Relaxed structures: monolayer PtS2 on Ga(010)

The learned potential PET-MAD placed the sheet on the contact. DFT then relaxed the sheet and the contact's outer planes.

The sheet on a slab of the contact (Ga96Pt15S30), relaxed in r2SCAN+rVV10:
141
Lattice="-3.5233 12.205 0 -12.3315 -3.0513 0 0 0 28.163" pbc="T T F"
Ga -11.905 -0.755 6.973
Ga -8.148 -0.381 6.973
Ga -5.739 0.771 6.973
Ga -1.982 1.144 6.973
Ga -12.111 1.907 6.973
Ga -9.703 3.059 6.973
Ga -5.946 3.433 6.973
Ga -3.537 4.585 6.973
Ga -13.667 5.348 6.973
Ga -9.909 5.721 6.973
Ga -7.501 6.873 6.973
Ga -3.744 7.247 6.973
Ga -13.873 8.009 6.973
Ga -11.465 9.162 6.973
Ga -7.707 9.535 6.973
Ga -5.299 10.687 6.973
Ga -9.923 -1.899 8.541
Ga -6.166 -1.526 8.541
Ga -3.757 -0.373 8.541
Ga 0 0 8.541
Ga -10.129 0.763 8.541
Ga -7.721 1.915 8.541
Ga -3.964 2.288 8.541
Ga -1.555 3.441 8.541
Ga -11.685 4.203 8.541
Ga -7.927 4.577 8.541
Ga -5.519 5.729 8.541
Ga -1.762 6.103 8.541
Ga -11.891 6.865 8.541
Ga -9.483 8.018 8.541
Ga -5.725 8.391 8.541
Ga -3.317 9.543 8.541
Ga -9.249 -2.288 10.962
Ga -6.84 -1.136 10.962
Ga -3.083 -0.763 10.962
Ga -0.675 0.389 10.962
Ga -10.804 1.152 10.962
Ga -7.047 1.526 10.962
Ga -4.638 2.678 10.962
Ga -0.881 3.051 10.962
Ga -11.01 3.814 10.962
Ga -8.602 4.966 10.962
Ga -4.845 5.34 10.962
Ga -2.436 6.492 10.962
Ga -12.566 7.255 10.962
Ga -8.808 7.628 10.962
Ga -6.4 8.78 10.962
Ga -2.643 9.154 10.962
Ga -11.231 -1.144 12.407
Ga -8.822 0.008 12.407
Ga -5.065 0.381 12.407
Ga -2.656 1.534 12.407
Ga -12.786 2.296 12.407
Ga -9.028 2.67 12.407
Ga -6.62 3.822 12.407
Ga -2.863 4.196 12.407
Ga -12.992 4.958 12.407
Ga -10.584 6.11 12.407
Ga -6.826 6.484 12.407
Ga -4.418 7.636 12.407
Ga -14.548 8.399 12.407
Ga -10.79 8.772 12.407
Ga -8.382 9.925 12.407
Ga -4.624 10.298 12.407
Ga -7.965 -0.541 14.741
Ga -3.538 7.154 14.667
Ga -11.845 -0.781 14.84
Ga -5.681 0.623 14.783
Ga -1.911 1.209 14.79
Ga -12.106 1.848 14.789
Ga -9.701 2.941 14.841
Ga -5.996 3.191 14.767
Ga -3.761 4.58 14.785
Ga -13.746 5.505 14.781
Ga -9.991 5.552 14.794
Ga -7.646 6.767 14.78
Ga -13.684 8.105 14.764
Ga -11.311 9.111 14.791
Ga -7.759 9.526 14.793
Ga -5.317 10.772 14.799
Ga -5.62 8.26 15.47
Ga -9.966 0.598 15.993
Ga -1.623 3.516 16.066
Ga -11.835 4.123 16.086
Ga -7.91 4.316 16.103
Ga -15.655 9.15 16.065
Ga -3.667 -0.324 16.177
Ga -9.496 7.832 16.192
Ga -4.01 2.312 16.273
Ga -5.714 5.72 16.268
Ga -1.882 6.112 16.253
Ga -11.95 6.812 16.337
Ga -3.435 9.599 16.269
Ga -9.633 -1.993 16.406
Ga -7.571 1.618 16.4
Ga -9.568 10.556 16.548
S -9.874 0.487 18.433
S -6.319 0.45 18.413
S -11.595 9.62 18.413
S -11.621 -2.634 18.456
S -2.825 0.367 18.521
S -4.543 3.474 18.479
S -1.087 3.498 18.469
S -11.608 3.577 18.484
S -8.045 3.554 18.477
S -13.319 6.566 18.481
S -9.776 6.624 18.543
S -2.795 6.566 18.546
S -6.247 6.522 18.609
S -8.074 9.601 18.602
S -4.484 9.565 18.587
Pt -11.621 -0.569 19.69
Pt -8.087 -0.551 19.677
Pt -9.837 2.517 19.707
Pt -6.301 2.479 19.744
Pt -13.344 8.592 19.729
Pt -4.556 -0.582 19.846
Pt -13.362 2.493 19.751
Pt -2.808 2.467 19.77
Pt -8.038 5.539 19.831
Pt -11.585 5.571 19.794
Pt -4.529 11.612 19.798
Pt -4.532 5.512 19.87
Pt -9.821 8.605 19.855
Pt -6.283 8.576 19.873
Pt -2.753 8.591 19.863
S -9.844 -1.567 20.943
S -6.385 -1.536 21.019
S -11.591 1.467 20.959
S -8.082 1.474 20.955
S -4.574 1.465 21.029
S -1.025 1.459 21.001
S -9.824 4.527 21.029
S -2.751 4.501 21.048
S -11.611 7.611 21.035
S -13.329 4.5 21.056
S -6.296 4.478 21.09
S -15.074 7.591 21.067
S -8.024 7.561 21.135
S -4.533 7.563 21.149
S -6.268 10.597 21.117

The sheet on a slab of the contact (Ga128Pt15S30), relaxed in r2SCAN+rVV10:
173
Lattice="-3.5233 12.205 0 -12.3315 -3.0513 0 0 0 31.9534" pbc="T T F"
Ga -9.249 -2.288 6.975
Ga -6.84 -1.136 6.975
Ga -3.083 -0.763 6.975
Ga -0.675 0.389 6.975
Ga -10.804 1.152 6.975
Ga -7.047 1.526 6.975
Ga -4.638 2.678 6.975
Ga -0.881 3.051 6.975
Ga -11.01 3.814 6.975
Ga -8.602 4.966 6.975
Ga -4.845 5.34 6.975
Ga -2.436 6.492 6.975
Ga -12.566 7.255 6.975
Ga -8.808 7.628 6.975
Ga -6.4 8.78 6.975
Ga -2.642 9.154 6.975
Ga -11.231 -1.144 8.558
Ga -8.822 0.008 8.558
Ga -5.065 0.381 8.558
Ga -2.656 1.534 8.558
Ga -12.786 2.296 8.558
Ga -9.028 2.67 8.558
Ga -6.62 3.822 8.558
Ga -2.863 4.196 8.558
Ga -12.992 4.958 8.558
Ga -10.584 6.11 8.558
Ga -6.826 6.484 8.558
Ga -4.418 7.636 8.558
Ga -14.548 8.399 8.558
Ga -10.79 8.772 8.558
Ga -8.382 9.925 8.558
Ga -4.624 10.298 8.558
Ga -11.905 -0.755 10.974
Ga -8.148 -0.381 10.974
Ga -5.739 0.771 10.974
Ga -1.982 1.144 10.974
Ga -12.111 1.907 10.974
Ga -9.703 3.059 10.974
Ga -5.946 3.433 10.974
Ga -3.537 4.585 10.974
Ga -13.667 5.348 10.974
Ga -9.909 5.721 10.974
Ga -7.501 6.873 10.974
Ga -3.744 7.247 10.974
Ga -13.873 8.009 10.974
Ga -11.465 9.162 10.974
Ga -7.707 9.535 10.974
Ga -5.299 10.687 10.974
Ga -9.923 -1.899 12.422
Ga -6.166 -1.526 12.422
Ga -3.757 -0.373 12.422
Ga 0 0 12.422
Ga -10.129 0.763 12.422
Ga -7.721 1.915 12.422
Ga -3.964 2.288 12.422
Ga -1.555 3.441 12.422
Ga -11.685 4.203 12.422
Ga -7.927 4.577 12.422
Ga -5.519 5.729 12.422
Ga -1.762 6.103 12.422
Ga -11.891 6.865 12.422
Ga -9.483 8.018 12.422
Ga -5.725 8.391 12.422
Ga -3.317 9.543 12.422
Ga -9.249 -2.288 14.802
Ga -6.84 -1.136 14.802
Ga -3.083 -0.763 14.802
Ga -0.675 0.389 14.802
Ga -10.804 1.152 14.802
Ga -7.047 1.526 14.802
Ga -4.638 2.678 14.802
Ga -0.881 3.051 14.802
Ga -11.01 3.814 14.802
Ga -8.602 4.966 14.802
Ga -4.845 5.34 14.802
Ga -2.436 6.492 14.802
Ga -12.566 7.255 14.802
Ga -8.808 7.628 14.802
Ga -6.4 8.78 14.802
Ga -2.643 9.154 14.802
Ga -11.231 -1.144 16.219
Ga -8.822 0.008 16.219
Ga -5.065 0.381 16.219
Ga -2.656 1.534 16.219
Ga -12.786 2.296 16.219
Ga -9.028 2.67 16.219
Ga -6.62 3.822 16.219
Ga -2.863 4.196 16.219
Ga -12.992 4.958 16.219
Ga -10.584 6.11 16.219
Ga -6.826 6.484 16.219
Ga -4.418 7.636 16.219
Ga -14.548 8.399 16.219
Ga -10.79 8.772 16.219
Ga -8.382 9.925 16.219
Ga -4.624 10.298 16.219
Ga -7.947 -0.559 18.528
Ga -13.729 5.477 18.546
Ga -13.646 8.084 18.533
Ga -11.86 -0.734 18.615
Ga -5.707 0.664 18.57
Ga -1.918 1.202 18.587
Ga -12.094 1.882 18.581
Ga -9.678 2.976 18.634
Ga -5.993 3.223 18.557
Ga -3.763 4.681 18.567
Ga -9.913 5.615 18.582
Ga -7.557 6.864 18.591
Ga -3.716 7.343 18.582
Ga -11.282 9.097 18.594
Ga -7.721 9.537 18.61
Ga -5.277 10.748 18.61
Ga -9.948 0.609 19.731
Ga -1.643 3.559 19.799
Ga -11.802 4.149 19.835
Ga -5.682 8.441 19.824
Ga -15.626 9.191 19.781
Ga -3.678 -0.277 19.921
Ga -7.878 4.387 19.863
Ga -4.014 2.371 20.009
Ga -1.901 6.174 19.957
Ga -9.453 7.851 20.008
Ga -5.687 5.791 20.056
Ga -11.918 6.813 20.11
Ga -3.271 9.679 20.074
Ga -9.625 -1.985 20.16
Ga -7.589 1.659 20.174
Ga -9.562 10.582 20.322
S -11.675 -2.686 22.18
S -9.902 0.438 22.163
S -6.35 0.391 22.167
S -4.588 3.431 22.239
S -11.641 3.533 22.22
S -8.07 3.508 22.221
S -1.126 3.453 22.197
S -13.377 6.509 22.199
S -11.626 9.568 22.154
S -2.888 0.312 22.258
S -2.83 6.506 22.27
S -9.812 6.574 22.304
S -4.569 9.484 22.297
S -6.295 6.483 22.408
S -8.098 9.529 22.39
Pt -11.659 -0.619 23.407
Pt -8.125 -0.603 23.418
Pt -9.873 2.466 23.44
Pt -13.398 8.537 23.447
Pt -13.401 2.441 23.477
Pt -6.338 2.431 23.505
Pt -2.846 2.42 23.502
Pt -11.636 5.518 23.538
Pt -4.587 11.557 23.507
Pt -4.6 -0.636 23.605
Pt -8.088 5.48 23.604
Pt -4.573 5.465 23.638
Pt -9.866 8.549 23.622
Pt -2.807 8.527 23.58
Pt -6.327 8.527 23.69
S -9.892 -1.623 24.666
S -11.63 1.41 24.687
S -8.125 1.426 24.697
S -1.06 1.409 24.72
S -6.437 -1.587 24.775
S -4.604 1.419 24.78
S -13.381 4.444 24.785
S -2.778 4.45 24.786
S -9.88 4.464 24.783
S -15.145 7.527 24.771
S -11.679 7.559 24.768
S -6.344 4.432 24.863
S -8.099 7.49 24.93
S -4.549 7.51 24.915
S -6.303 10.577 24.878
